Relaxed point defects in LuBiO4 (P2/c)

Each is one defect in a periodic cell, named by the atoms that it adds and removes. Nearby atoms may have rearranged, and its site needn't be the most stable one. Unless it was free, the lattice is the bulk crystal's, which may come from another functional.

Rh in place of one Lu atom (Bi16Lu15O64Rh), loosely relaxed in r2SCAN:
96
Lattice="0 10.8295 0 -10.3644 5.4148 -0.2305 -0.6888 5.4148 10.7856" pbc="T T T"
O -1.276 8.124 0.138
O -6.341 8.318 0.068
O -9.151 10.718 0.073
O -6.494 13.779 0.092
O -9.407 5.519 0.214
O -1.136 2.431 0.323
O -4.04 5.076 0.306
O -4.181 10.522 0.296
Bi -7.823 9.419 1.031
Bi -2.67 9.405 1.127
Bi -7.951 14.999 1.052
Bi -2.563 3.883 1.156
Lu -10.445 12.121 1.171
Lu -5.239 6.724 1.265
Lu -5.282 12.167 1.264
Rh -0.114 1.294 1.766
O -9.214 8.215 2.145
O -6.699 5.236 2.338
O -6.664 10.634 2.281
O -1.4 10.664 2.276
O -9.153 13.776 2.296
O -1.419 5.121 2.365
O -3.977 8.347 2.439
O -3.901 13.756 2.487
O -6.567 7.947 2.749
O -9.307 11.062 2.817
O -6.499 13.299 2.804
O -9.412 16.513 2.808
O -1.256 2.407 2.918
O -1.382 7.894 2.875
O -4.141 11.089 2.926
O -4.175 5.711 2.963
Bi -7.969 6.862 3.807
Lu -10.606 9.554 3.829
Bi -7.972 12.28 3.801
Lu -5.421 9.54 3.916
Lu -5.413 14.94 3.93
Bi -2.85 6.902 3.954
Lu -0.267 9.473 4.05
Bi -2.846 12.29 3.961
O -9.358 7.934 4.95
O -1.598 5.677 5.033
O -6.829 11.036 5
O -1.6 11.047 5.031
O -9.372 13.304 4.961
O -6.804 16.47 4.993
O -4.206 7.922 5.159
O -4.211 13.312 5.169
O -6.76 8.339 5.442
O -6.763 13.757 5.431
O -9.482 16.003 5.444
O -9.52 10.575 5.527
O -1.619 13.772 5.5
O -4.311 5.167 5.624
O -1.609 8.353 5.563
O -4.305 10.597 5.623
Lu -10.771 17.572 6.442
Bi -8.17 9.401 6.511
Lu -10.78 12.156 6.475
Bi -8.171 14.823 6.487
Lu -5.614 12.135 6.644
Lu -5.61 6.725 6.653
Bi -3.035 9.38 6.668
Bi -3.032 14.78 6.651
O -9.595 13.794 7.582
O -1.762 5.196 7.69
O -6.99 10.601 7.707
O -1.776 10.624 7.728
O -6.958 15.992 7.658
O -9.569 19.201 7.657
O -4.398 8.358 7.849
O -4.385 13.756 7.847
O -6.965 13.301 8.124
O -6.958 7.887 8.163
O -9.725 11.125 8.249
O -1.771 13.296 8.214
O -9.672 16.566 8.167
O -1.773 7.912 8.298
O -4.51 16.522 8.324
O -4.506 11.083 8.355
Lu -10.887 14.976 9.116
Bi -8.374 12.298 9.231
Lu -5.789 14.929 9.31
Bi -8.402 17.745 9.289
Bi -3.148 6.8 9.38
Lu -5.795 9.502 9.354
Bi -3.151 12.244 9.375
Lu -0.65 14.935 9.373
O -9.545 13.643 10.217
O -2.344 15.971 10.272
O -7.283 11.003 10.425
O -7.198 16.467 10.37
O -9.76 18.919 10.378
O -4.504 7.901 10.538
O -2.066 10.798 10.47
O -4.55 13.285 10.517

Rh in place of one Lu atom (Bi16Lu15O64Rh, charge +2), relaxed in r2SCAN:
96
Lattice="0 10.8295 0 -10.3644 5.4148 -0.2305 -0.6888 5.4148 10.7856" pbc="T T T"
O -9.161 7.871 -0.202
O -6.562 8.349 -0.022
O -6.454 13.774 0.045
O -9.173 5.348 0.099
O -1.316 8.342 0.119
O -9.094 10.595 0.071
O -3.853 10.625 0.14
O -1.186 2.764 0.173
O -3.966 5.159 0.249
Rh -10.439 6.738 1.117
Lu -10.441 12.134 1.117
Bi -7.862 14.853 1.146
Bi -2.623 3.945 1.239
Lu -5.27 6.736 1.247
Bi -7.901 9.367 1.233
Lu -5.251 12.15 1.226
Bi -2.654 9.437 1.319
O -6.531 10.555 2.21
O -6.647 5.195 2.321
O -9.35 8.197 2.289
O -9.209 13.77 2.342
O -1.404 5.163 2.38
O -4.068 8.368 2.422
O -1.319 10.731 2.358
O -3.97 13.773 2.492
O -9.351 16.502 2.594
O -1.372 2.438 2.672
O -6.717 7.933 2.699
O -6.583 13.297 2.722
O -1.46 7.96 2.83
O -9.219 11.014 2.768
O -4.143 5.71 2.923
O -4.025 11.038 2.852
Lu -10.607 9.533 3.828
Lu -10.618 14.922 3.834
Bi -8.041 6.797 3.855
Lu -5.431 9.523 3.928
Bi -7.998 12.307 3.866
Bi -2.815 12.299 3.947
Lu -5.406 14.929 3.933
Bi -2.845 6.877 3.999
O -6.723 16.497 4.944
O -9.404 7.89 4.978
O -6.786 11.054 4.952
O -1.542 11.099 5.022
O -9.414 13.295 5.043
O -1.562 5.68 5.068
O -4.232 7.907 5.14
O -4.213 13.292 5.149
O -6.802 8.335 5.408
O -6.8 13.749 5.402
O -9.382 16.007 5.401
O -1.626 8.357 5.545
O -9.503 10.558 5.522
O -1.626 13.773 5.468
O -4.261 5.164 5.607
O -4.264 10.592 5.582
Lu -10.778 17.552 6.488
Lu -5.606 6.73 6.628
Bi -8.173 9.379 6.553
Lu -5.605 12.116 6.631
Bi -8.186 14.76 6.572
Bi -3.04 9.376 6.694
Bi -3.027 14.758 6.679
Lu -0.439 6.72 6.766
O -6.941 15.984 7.645
O -1.694 10.54 7.718
O -6.926 10.573 7.661
O -9.597 19.2 7.694
O -1.817 5.166 7.841
O -4.424 8.35 7.832
O -9.599 13.784 7.772
O -4.423 13.761 7.849
O -6.982 7.897 8.119
O -7.006 13.282 8.113
O -9.66 11.103 8.227
O -1.806 13.288 8.21
O -9.651 16.522 8.182
O -1.81 7.875 8.281
O -4.425 11.066 8.304
O -4.485 16.506 8.311
Lu -10.953 20.336 9.184
Lu -5.773 9.522 9.325
Bi -8.401 12.296 9.328
Lu -5.804 14.929 9.323
Bi -8.365 17.702 9.27
Bi -3.168 6.791 9.421
Lu -0.604 9.536 9.418
Bi -3.216 12.308 9.406
O -7.06 16.535 10.333
O -7.174 11.032 10.398
O -9.746 18.805 10.424
O -1.977 11.015 10.477
O -4.627 13.313 10.542
O -4.497 7.944 10.557
O -1.848 16.486 10.654

Rh in place of one Lu atom (Bi16Lu15O64Rh, charge +1, atomic moments summing to 1 μB), loosely relaxed in r2SCAN:
96
Lattice="0 10.8295 0 -10.3644 5.4148 -0.2305 -0.6888 5.4148 10.7856" pbc="T T T"
O -1.263 8.13 0.136
O -6.323 8.322 0.055
O -9.155 10.709 0.077
O -6.47 13.768 0.09
O -1.134 2.448 0.327
O -4.058 5.071 0.307
O -9.46 5.547 0.298
O -4.163 10.526 0.294
Bi -7.807 9.419 1.008
Bi -2.573 3.883 1.147
Bi -2.67 9.388 1.117
Bi -7.919 14.96 1.077
Lu -5.243 6.724 1.261
Lu -5.268 12.166 1.266
Lu -0.09 6.695 1.403
Rh -10.444 6.68 1.535
O -9.216 8.167 2.112
O -6.696 5.243 2.344
O -6.655 10.629 2.271
O -1.347 10.631 2.251
O -9.165 13.763 2.298
O -1.423 5.1 2.359
O -3.989 8.357 2.427
O -3.889 13.759 2.498
O -6.602 7.964 2.732
O -9.305 11.042 2.814
O -6.514 13.303 2.789
O -9.395 16.499 2.845
O -1.263 2.371 2.923
O -1.404 7.906 2.86
O -4.105 11.089 2.919
O -4.18 5.722 2.96
Bi -7.962 6.867 3.827
Lu -10.622 9.552 3.831
Bi -7.98 12.277 3.801
Lu -5.417 9.548 3.91
Lu -5.413 14.943 3.925
Bi -2.857 6.907 3.96
Bi -2.858 12.302 3.993
Lu -0.269 9.462 4.062
O -9.363 7.938 4.941
O -1.599 5.679 5.026
O -6.83 11.035 4.995
O -1.602 11.047 5.026
O -9.378 13.3 4.96
O -6.804 16.469 5
O -4.214 7.933 5.153
O -4.23 13.325 5.172
O -6.764 8.34 5.435
O -6.769 13.758 5.42
O -9.528 10.574 5.533
O -1.638 13.766 5.496
O -9.485 16.004 5.454
O -4.315 5.178 5.619
O -1.617 8.348 5.565
O -4.301 10.608 5.617
Lu -10.771 17.571 6.446
Bi -8.171 9.404 6.507
Lu -10.783 12.157 6.479
Bi -8.162 14.834 6.482
Lu -5.613 12.139 6.635
Lu -5.605 6.736 6.656
Bi -3.038 9.383 6.667
Bi -3.038 14.796 6.65
O -9.569 13.783 7.588
O -1.767 5.202 7.691
O -7.013 10.624 7.712
O -1.784 10.627 7.735
O -6.964 16.007 7.667
O -9.568 19.201 7.652
O -4.372 13.756 7.849
O -4.399 8.363 7.851
O -6.932 13.319 8.113
O -6.958 7.9 8.159
O -1.767 13.293 8.209
O -9.684 16.571 8.181
O -1.771 7.916 8.298
O -9.754 11.133 8.29
O -4.502 16.529 8.323
O -4.519 11.087 8.354
Lu -10.89 14.967 9.125
Bi -8.357 12.316 9.184
Lu -5.773 14.939 9.307
Bi -8.395 17.746 9.28
Bi -3.135 6.798 9.381
Lu -5.8 9.505 9.352
Bi -3.15 12.238 9.36
Lu -0.661 14.914 9.357
O -9.53 13.63 10.217
O -2.333 15.97 10.277
O -7.35 10.994 10.436
O -7.201 16.464 10.375
O -9.741 18.94 10.385
O -4.486 7.906 10.539
O -2.074 10.799 10.475
O -4.535 13.283 10.518
